Relaxed point defects in K2AsSb (P21/c)

Each is one defect in a periodic cell, named by the atoms that it adds and removes. Nearby atoms may have rearranged, and its site needn't be the most stable one. Unless it was free, the lattice is the bulk crystal's, which may come from another functional.

As in place of one K atom (As13K23Sb12, charge +1, atomic moments summing to 0.5 μB), loosely relaxed in r2SCAN+rVV10:
48
Lattice="-6.8258 6.7112 -0.0484 -1.5754 0 -11.7822 -6.8258 -13.4224 -0.0484" pbc="T T T"
K -6.844 4.469 -11.475
K -6.76 -2.135 -11.449
As -6.677 -9.249 -10.881
Sb -13.798 -5.589 -10.322
Sb -6.905 -5.513 -10.313
Sb -6.89 1.174 -10.307
K -10.703 -0.576 -9.991
K -10.636 -7.318 -9.932
K -3.791 -0.517 -9.774
As -11.881 -3.886 -9.568
As -5.013 -4.014 -9.285
As -4.949 2.696 -9.319
As -7.477 -7.833 -8.945
As -7.667 -0.598 -8.465
As -7.603 6.006 -8.394
K -8.872 -3.713 -8.065
K -8.868 -10.722 -7.877
K -8.845 2.764 -7.901
Sb -5.769 -2.193 -7.455
Sb -5.68 4.468 -7.454
Sb -5.636 -9.003 -7.391
K -5.833 -5.59 -6.381
K -5.792 1.136 -6.288
K -12.687 -5.622 -6.241
K -9.478 -7.887 -5.553
K -9.344 -1.068 -5.527
K -2.638 -1.124 -5.448
Sb -9.49 -4.488 -4.551
Sb -9.46 -11.169 -4.401
Sb -9.54 2.244 -4.353
K -6.359 -2.856 -3.944
K -6.455 3.973 -3.886
K -6.395 -9.486 -3.802
As -7.579 -6.087 -3.56
As -7.579 -12.74 -3.379
As -7.558 0.728 -3.428
As -10.284 -9.381 -2.578
As -10.168 -2.723 -2.641
As -3.449 -2.635 -2.479
K -11.427 -5.979 -2.074
K -4.57 0.648 -2.009
K -4.672 -6.44 -1.93
Sb -8.428 -7.731 -1.644
Sb -8.263 -1.132 -1.645
Sb -1.542 -1.074 -1.471
K -8.281 -4.434 -0.57
K -8.494 2.213 -0.479
K -8.215 -10.999 -0.443

As in place of one K atom (As13K23Sb12, charge -1, atomic moments summing to 0.5 μB), loosely relaxed in r2SCAN+rVV10:
48
Lattice="-6.8258 6.7112 -0.0484 -1.5754 0 -11.7822 -6.8258 -13.4224 -0.0484" pbc="T T T"
K -6.855 4.393 -11.486
K -6.751 -2.016 -11.449
As -7.166 -8.863 -10.701
Sb -6.769 -5.178 -10.387
Sb -13.761 -5.846 -10.268
Sb -6.893 1.181 -10.276
K -10.655 -7.52 -9.994
K -10.898 -0.619 -9.974
K -3.74 -0.512 -9.702
As -12.246 -3.664 -9.643
As -4.914 2.639 -9.311
As -4.89 -3.761 -9.21
As -7.535 -7.265 -8.891
As -7.765 -0.563 -8.448
As -7.557 5.898 -8.31
K -8.712 -10.557 -8.071
K -9.019 -3.749 -8.133
K -8.772 2.733 -7.837
Sb -5.858 -2.086 -7.379
Sb -5.581 4.378 -7.389
Sb -12.371 -2.387 -7.295
K -5.863 -5.604 -6.497
K -12.605 -5.689 -6.273
K -5.764 1.134 -6.251
K -9.292 -7.921 -5.65
K -9.337 -1.139 -5.51
K -2.652 -1.133 -5.441
Sb -9.387 -4.57 -4.571
Sb -9.425 -11.203 -4.458
Sb -9.561 2.217 -4.306
K -6.319 -2.944 -3.889
K -6.471 3.977 -3.883
K -6.334 -9.547 -3.846
As -7.495 -6.134 -3.546
As -7.54 -12.746 -3.385
As -7.557 0.717 -3.394
As -10.114 -2.823 -2.653
As -10.281 -9.41 -2.642
As -3.421 -2.607 -2.456
K -11.368 -6.057 -2.074
K -4.541 0.683 -2.001
K -4.719 -6.645 -1.803
Sb -8.377 -7.825 -1.696
Sb -8.239 -1.188 -1.637
Sb -1.515 -1.062 -1.444
K -8.323 -4.509 -0.467
K -8.114 -10.996 -0.38
K -8.568 2.183 -0.428

As in place of one K atom (As13K23Sb12, charge -3, atomic moments summing to 0.5 μB), loosely relaxed in r2SCAN+rVV10:
48
Lattice="-6.8258 6.7112 -0.0484 -1.5754 0 -11.7822 -6.8258 -13.4224 -0.0484" pbc="T T T"
K -6.786 -2.086 -11.321
K -6.756 4.742 -11.307
Sb -13.356 -4.922 -10.836
K -11.429 -1.266 -10.39
Sb -6.778 1.286 -10.302
Sb -6.828 -5.464 -10.23
K -10.673 -7.277 -9.727
K -3.761 -0.53 -9.656
As -4.831 2.768 -9.261
As -5.018 -3.855 -9.132
As -11.668 -4.147 -9.018
As -7.591 -7.362 -8.454
As -7.764 -0.47 -8.491
As -7.69 5.885 -8.333
K -8.535 -10.838 -8.152
K -8.752 -3.808 -7.969
K -8.821 2.73 -7.877
Sb -5.897 -2.031 -7.359
Sb -5.759 -8.892 -7.287
Sb -5.759 4.43 -7.318
K -12.684 -5.671 -6.278
K -5.851 -5.508 -6.298
K -5.728 1.198 -6.302
K -9.363 -7.952 -5.653
K -9.404 -1.099 -5.58
K -2.708 -1.196 -5.487
Sb -9.503 -4.613 -4.652
Sb -9.48 -11.249 -4.462
Sb -9.591 2.203 -4.308
K -6.54 3.984 -3.881
K -6.416 -9.501 -3.775
K -6.462 -2.862 -3.829
As -7.512 0.78 -3.458
As -7.657 -12.846 -3.387
As -7.62 -6.11 -3.446
As -10.362 -9.437 -2.651
As -9.99 -2.661 -2.644
As -3.498 -2.742 -2.376
K -11.44 -6.089 -2.286
K -4.582 0.67 -1.982
K -4.658 -6.421 -1.848
Sb -8.557 -7.796 -1.623
Sb -8.011 -0.889 -1.465
Sb -1.601 -1.129 -1.415
As -11.753 -2.988 -0.914
K -8.151 -11.012 -0.484
K -8.468 -4.462 -0.44
K -8.457 2.234 -0.191

One K vacancy (As24K47Sb24, charge -1), relaxed in r2SCAN+rVV10:
95
Lattice="0 13.4224 0 -1.5754 6.7112 -11.7822 -20.4774 0 -0.1451" pbc="T T T"
K -13.658 11.208 -11.5
K -20.478 17.903 -11.492
K -13.659 17.916 -11.489
K -6.77 11.217 -11.442
K -6.809 17.927 -11.428
Sb -20.519 7.86 -10.366
Sb -13.703 7.87 -10.358
Sb -20.555 14.514 -10.355
Sb -13.707 14.574 -10.381
Sb -6.889 7.855 -10.296
Sb -6.863 14.565 -10.303
K -17.71 12.586 -10.048
K -17.499 6.108 -9.851
K -10.654 6.145 -9.845
K -3.79 6.176 -9.785
K -10.655 12.847 -9.842
K -3.721 12.846 -9.81
As -18.653 16.1 -9.359
As -18.642 9.367 -9.292
As -11.804 9.437 -9.336
As -4.966 9.406 -9.299
As -11.795 16.115 -9.342
As -4.965 16.128 -9.277
As -14.564 12.78 -8.57
As -21.306 6.041 -8.536
As -14.486 6.065 -8.525
As -7.68 6.064 -8.456
As -21.294 12.787 -8.462
As -7.664 12.768 -8.469
K -15.681 9.474 -7.973
K -8.809 9.497 -7.962
K -1.949 9.545 -7.952
K -15.68 16.181 -8.042
K -8.814 16.197 -7.964
K -1.963 16.205 -7.885
Sb -19.407 4.48 -7.496
Sb -12.593 4.495 -7.509
Sb -19.415 11.186 -7.459
Sb -12.652 11.236 -7.517
Sb -5.751 11.213 -7.465
Sb -5.77 4.504 -7.446
K -19.49 7.827 -6.371
K -12.634 7.869 -6.39
K -19.418 14.557 -6.39
K -12.703 14.562 -6.389
K -5.793 7.858 -6.329
K -5.786 14.556 -6.324
K -16.25 5.593 -5.617
K -9.44 5.59 -5.571
K -16.281 12.275 -5.601
K -9.458 12.309 -5.574
K -2.599 5.593 -5.511
K -2.571 12.319 -5.496
Sb -16.258 15.626 -4.519
Sb -16.384 8.919 -4.401
Sb -9.483 8.951 -4.446
Sb -2.7 8.991 -4.396
Sb -9.475 15.653 -4.444
Sb -2.646 15.665 -4.383
K -20.057 3.95 -3.967
K -13.237 3.913 -4
K -20.081 10.643 -3.961
K -13.298 10.661 -3.97
K -6.434 3.948 -3.933
K -6.415 10.676 -3.934
As -14.387 7.413 -3.502
As -14.378 14.057 -3.467
As -7.58 7.392 -3.431
As -0.809 7.417 -3.376
As -7.573 14.087 -3.424
As -0.744 14.113 -3.344
As -17.026 3.997 -2.687
As -10.267 4.03 -2.606
As -10.289 10.742 -2.609
As -17.116 10.754 -2.578
As -3.471 4.024 -2.548
As -3.463 10.78 -2.528
K -11.441 7.305 -2.11
K -4.609 7.328 -2.054
K -11.43 14.023 -2.095
K -18.229 14.067 -2.11
K -18.365 7.008 -1.99
K -4.563 14.074 -2.013
Sb -15.116 5.571 -1.696
Sb -8.367 5.595 -1.59
Sb -1.589 5.623 -1.558
Sb -15.188 12.3 -1.597
Sb -8.378 12.295 -1.588
Sb -1.55 12.335 -1.503
K -15.326 8.889 -0.474
K -8.439 8.949 -0.453
K -15.342 2.243 -0.446
K -8.428 2.24 -0.449
K -1.355 2.389 -0.365
K -1.606 8.964 -0.393

One As vacancy (As23K48Sb24, charge -1), relaxed in r2SCAN+rVV10:
95
Lattice="0 13.4224 0 -1.5754 6.7112 -11.7822 -20.4774 0 -0.1451" pbc="T T T"
K -20.441 17.913 -11.579
K -13.655 11.188 -11.466
K -13.648 17.898 -11.477
K -6.689 11.188 -11.423
K -20.381 11.281 -11.407
K -6.809 17.901 -11.431
Sb -20.496 7.867 -10.459
Sb -20.724 14.653 -10.439
Sb -13.68 7.85 -10.33
Sb -6.809 7.851 -10.292
Sb -6.853 14.514 -10.305
Sb -13.681 14.561 -10.344
K -17.487 6.108 -9.892
K -10.642 6.114 -9.828
K -3.762 6.113 -9.819
K -17.603 12.85 -9.786
K -10.613 12.828 -9.833
K -3.557 12.971 -9.738
As -18.584 9.356 -9.376
As -18.683 16.115 -9.433
As -11.762 9.402 -9.321
As -4.862 9.381 -9.287
As -11.764 16.108 -9.328
As -4.987 16.102 -9.287
As -21.267 6.091 -8.572
As -14.477 6.042 -8.509
As -7.647 6.068 -8.462
As -7.605 12.721 -8.455
As -14.493 12.761 -8.525
K -15.702 9.508 -7.975
K -8.765 9.487 -7.954
K -15.714 16.2 -8.018
K -8.788 16.172 -7.961
K -2.044 16.445 -8.004
K -1.846 9.317 -7.824
Sb -19.399 4.451 -7.552
Sb -12.581 4.475 -7.488
Sb -12.586 11.206 -7.498
Sb -5.64 11.206 -7.474
Sb -5.759 4.487 -7.449
Sb -19.321 11.015 -7.389
K -19.754 14.366 -6.785
K -19.323 7.753 -6.377
K -12.671 7.849 -6.352
K -12.683 14.557 -6.366
K -5.766 7.838 -6.321
K -5.782 14.543 -6.309
K -16.25 5.587 -5.586
K -9.435 5.573 -5.57
K -16.348 12.299 -5.612
K -9.446 12.295 -5.571
K -2.547 5.55 -5.525
K -2.537 12.156 -5.492
Sb -16.28 8.911 -4.461
Sb -2.664 15.6 -4.455
Sb -16.315 15.666 -4.477
Sb -9.464 8.928 -4.444
Sb -2.686 8.874 -4.354
Sb -9.475 15.634 -4.434
K -20.035 3.841 -4.053
K -13.271 3.956 -3.952
K -20.007 10.543 -4.005
K -13.275 10.651 -3.981
K -6.426 3.931 -3.929
K -6.424 10.646 -3.94
As -0.751 14.041 -3.459
As -14.395 14.111 -3.476
As -0.767 7.319 -3.369
As -14.375 7.356 -3.416
As -7.563 7.365 -3.423
As -7.568 14.074 -3.42
As -17.103 4.039 -2.625
As -10.259 4.008 -2.592
As -3.442 3.964 -2.579
As -17.038 10.734 -2.633
As -10.269 10.722 -2.607
As -3.47 10.711 -2.545
K -18.246 13.982 -2.182
K -18.272 7.34 -2.072
K -11.412 7.288 -2.084
K -11.438 13.997 -2.086
K -4.594 7.244 -2.025
K -4.578 14.003 -2.05
Sb -15.192 5.568 -1.575
Sb -8.35 5.57 -1.58
Sb -15.151 12.303 -1.629
Sb -8.366 12.281 -1.583
Sb -1.537 12.276 -1.591
Sb -1.535 5.515 -1.538
K -15.298 2.215 -0.468
K -15.311 8.921 -0.46
K -8.425 8.927 -0.451
K -8.404 2.222 -0.438
K -1.53 2.193 -0.437
K -1.565 8.942 -0.436
